Relaxed surfaces of AsNaCa2Lu2S2Se2 (C2/m)

Miller indices refer to the conventional cell with roughly a = 13.7 Å, b = 4.0 Å, c = 9.9 Å, beta = 120.0°. A slab's termination, or an adsorbate's site, needn't be the most stable one. Unless it was free, the lattice is the bulk crystal's, which may come from another functional.

A (31-2) slab (4 As, 8 Ca, 8 Lu, 4 Na, 8 S and 8 Se atoms), relaxed in r2SCAN+rVV10:
40
Lattice="8.9915 0 0 0.1028 9.0602 0 0 0 23.9728" pbc="T T F"
Se 1.871 3.694 7.463
As 7.196 5.316 7.536
Na 2.667 0.859 7.655
S 5.391 1.854 7.705
Se 3.534 7.028 7.722
Ca 6.299 8.099 7.709
Ca 8.115 2.587 7.77
S 9.027 8.87 7.837
Lu 4.593 4.375 7.896
Lu 0.789 6.232 7.858
Na 1.775 3.466 10.442
Ca 5.311 1.688 10.514
S 4.472 4.491 10.511
Lu 8.911 8.942 10.521
Se 2.559 0.66 10.628
Ca 7.21 5.251 10.552
Se 0.957 6.289 10.56
Lu 3.707 7.127 10.575
As 6.308 7.992 10.567
S 8.061 2.493 10.657
S 3.563 7.144 13.316
Se 9.065 8.977 13.345
As 5.316 1.645 13.406
Lu 7.917 2.51 13.397
Se 1.676 3.347 13.413
Ca 4.415 4.385 13.421
Lu 2.713 0.694 13.452
S 7.152 5.146 13.462
Na 0.858 6.17 13.53
Ca 6.314 7.948 13.459
S 2.597 0.767 16.136
Lu 1.844 3.404 16.114
Lu 7.032 5.261 16.077
Ca 3.509 7.05 16.202
Ca 5.325 1.537 16.264
Se 8.09 2.609 16.25
S 6.234 7.783 16.268
Na 8.957 8.778 16.317
As 4.428 4.32 16.437
Se 0.762 5.943 16.51

A (101) slab (4 As, 8 Ca, 8 Lu, 4 Na, 8 S and 8 Se atoms), relaxed in r2SCAN+rVV10:
40
Lattice="4.0089 0 0 0 20.3073 0 0 0 24.005" pbc="T T F"
Na 0 4.029 7.623
Se 2.004 6.218 7.563
S 2.004 18.372 7.623
Se 2.004 1.762 7.724
S 2.004 9.934 7.696
Ca 0 12.121 7.69
As 2.004 14.14 7.675
Ca 0 16.157 7.745
Lu 0 20.122 7.907
Lu 0 8.099 7.983
Lu 2.004 14.071 10.406
Ca 2.004 5.932 10.515
Ca 2.004 10.159 10.542
S 0 12.18 10.539
Lu 2.004 2.002 10.61
S 0 3.824 10.572
Na 2.004 18.088 10.595
Se 0 20.287 10.557
As 0 8.029 10.657
Se 0 16.034 10.682
As 2.004 1.85 13.348
Se 2.004 14.152 13.323
S 2.004 6.055 13.433
Lu 0 7.877 13.395
Se 2.004 9.9 13.448
Na 0 12.099 13.41
Ca 0 3.947 13.49
S 2.004 18.006 13.466
Ca 0 20.028 13.463
Lu 0 16.115 13.599
Lu 2.004 1.78 16.023
Lu 2.004 10.064 16.098
Se 0 8.117 16.281
Ca 2.004 14.03 16.26
As 0 16.046 16.33
Ca 2.004 18.065 16.315
S 0 20.253 16.309
Se 0 3.661 16.442
Na 2.004 5.85 16.382
S 0 11.815 16.382

A (001) slab (4 As, 8 Ca, 8 Lu, 4 Na, 8 S and 8 Se atoms), relaxed in r2SCAN+rVV10:
40
Lattice="7.0678 0 0 2.2739 7.6887 0 0 0 32.3471" pbc="T T F"
Na 5.053 0.611 7.697
Se 7.397 1.985 8.364
Se 8.493 5.848 8.37
Lu 2.255 3.536 9.546
Lu 3.398 7.326 9.565
S 3.459 1.071 10.034
S 4.539 4.918 10.145
Ca 5.855 2.473 10.884
Ca 6.97 6.271 10.895
As 7.054 0.007 11.94
As 8.202 3.837 11.94
Ca 2.402 1.376 12.788
Ca 3.53 5.226 12.801
S 4.797 2.757 13.606
S 5.937 6.606 13.604
Lu 5.85 0.361 14.363
Lu 6.986 4.201 14.364
Se 1.008 1.791 15.355
Se 2.14 5.636 15.364
Na 3.472 3.153 16.174
Na 4.602 7.001 16.173
Se 4.792 0.674 16.992
Se 5.934 4.518 16.983
Lu 7.018 2.104 17.984
Lu 8.156 5.953 17.983
S 2.137 3.548 18.743
S 3.277 7.397 18.741
Ca 4.544 4.928 19.546
Ca 3.398 1.089 19.559
As 5.813 2.459 20.407
As 6.94 6.317 20.408
Ca 8.171 3.883 21.452
Ca 9.287 7.681 21.463
S 3.535 5.236 22.202
S 2.341 1.394 22.313
Lu 4.676 2.828 22.782
Lu 5.819 6.618 22.801
Se 5.471 0.481 23.983
Se 6.649 4.305 23.977
Na 0.747 1.854 24.65

A (201) slab (6 As, 12 Ca, 12 Lu, 6 Na, 12 S and 12 Se atoms), relaxed in r2SCAN+rVV10:
60
Lattice="8.0179 0 0 2.0045 14.4451 0 0 0 27.2799" pbc="T T F"
Na 8.017 4.079 7.685
Se 2.012 2.23 8.115
Se 6.006 2.228 8.114
Lu 4.008 0.403 8.664
Lu 8.019 0.392 8.694
S 4.013 13.054 8.737
S 8.014 13.054 8.737
Ca 2 10.959 9.265
Ca 6.018 10.961 9.264
As 8.018 8.941 9.575
As 4.009 8.975 9.591
Ca 2.03 7.024 10.039
Ca 5.988 7.024 10.04
S 4.009 4.871 10.438
S 8.018 4.871 10.357
Lu 2.027 3.105 10.884
Lu 5.99 3.105 10.883
Se 4.009 1.097 11.229
Se 8.018 1.113 11.248
Na 4.006 13.408 11.682
Na 8.021 13.412 11.685
Se 2.001 11.402 12.165
Se 6.017 11.402 12.163
Lu 4.008 9.431 12.293
Lu 8.018 9.421 12.284
S 2.004 7.598 12.782
S 6.014 7.6 12.784
Ca 4.009 5.574 13.179
Ca 8.018 5.577 13.166
As 1.996 3.522 13.64
As 6.022 3.522 13.64
Ca 4.009 1.469 14.101
Ca 8.018 1.467 14.113
S 4.008 13.889 14.496
S 8.019 13.891 14.498
Lu 2.004 12.068 14.996
Lu 6.014 12.058 14.987
Se 4.005 10.087 15.117
Se 8.022 10.087 15.115
Na 2.001 8.077 15.595
Na 6.017 8.081 15.597
Se 8.018 5.931 16.032
Se 4.009 5.947 16.051
Lu 2.027 3.939 16.396
Lu 5.99 3.938 16.396
S 4.009 2.172 16.842
S 8.018 2.173 16.923
Ca 2.03 0.019 17.24
Ca 5.988 0.02 17.241
As 2.005 12.548 17.705
As 6.014 12.514 17.689
Ca 4.005 10.528 18.016
Ca 8.023 10.53 18.015
S 2.008 8.435 18.542
S 6.009 8.435 18.543
Lu 4.01 6.641 18.616
Lu 8.017 6.652 18.586
Se 2.012 4.816 19.165
Se 6.005 4.814 19.165
Na 8.019 2.964 19.595
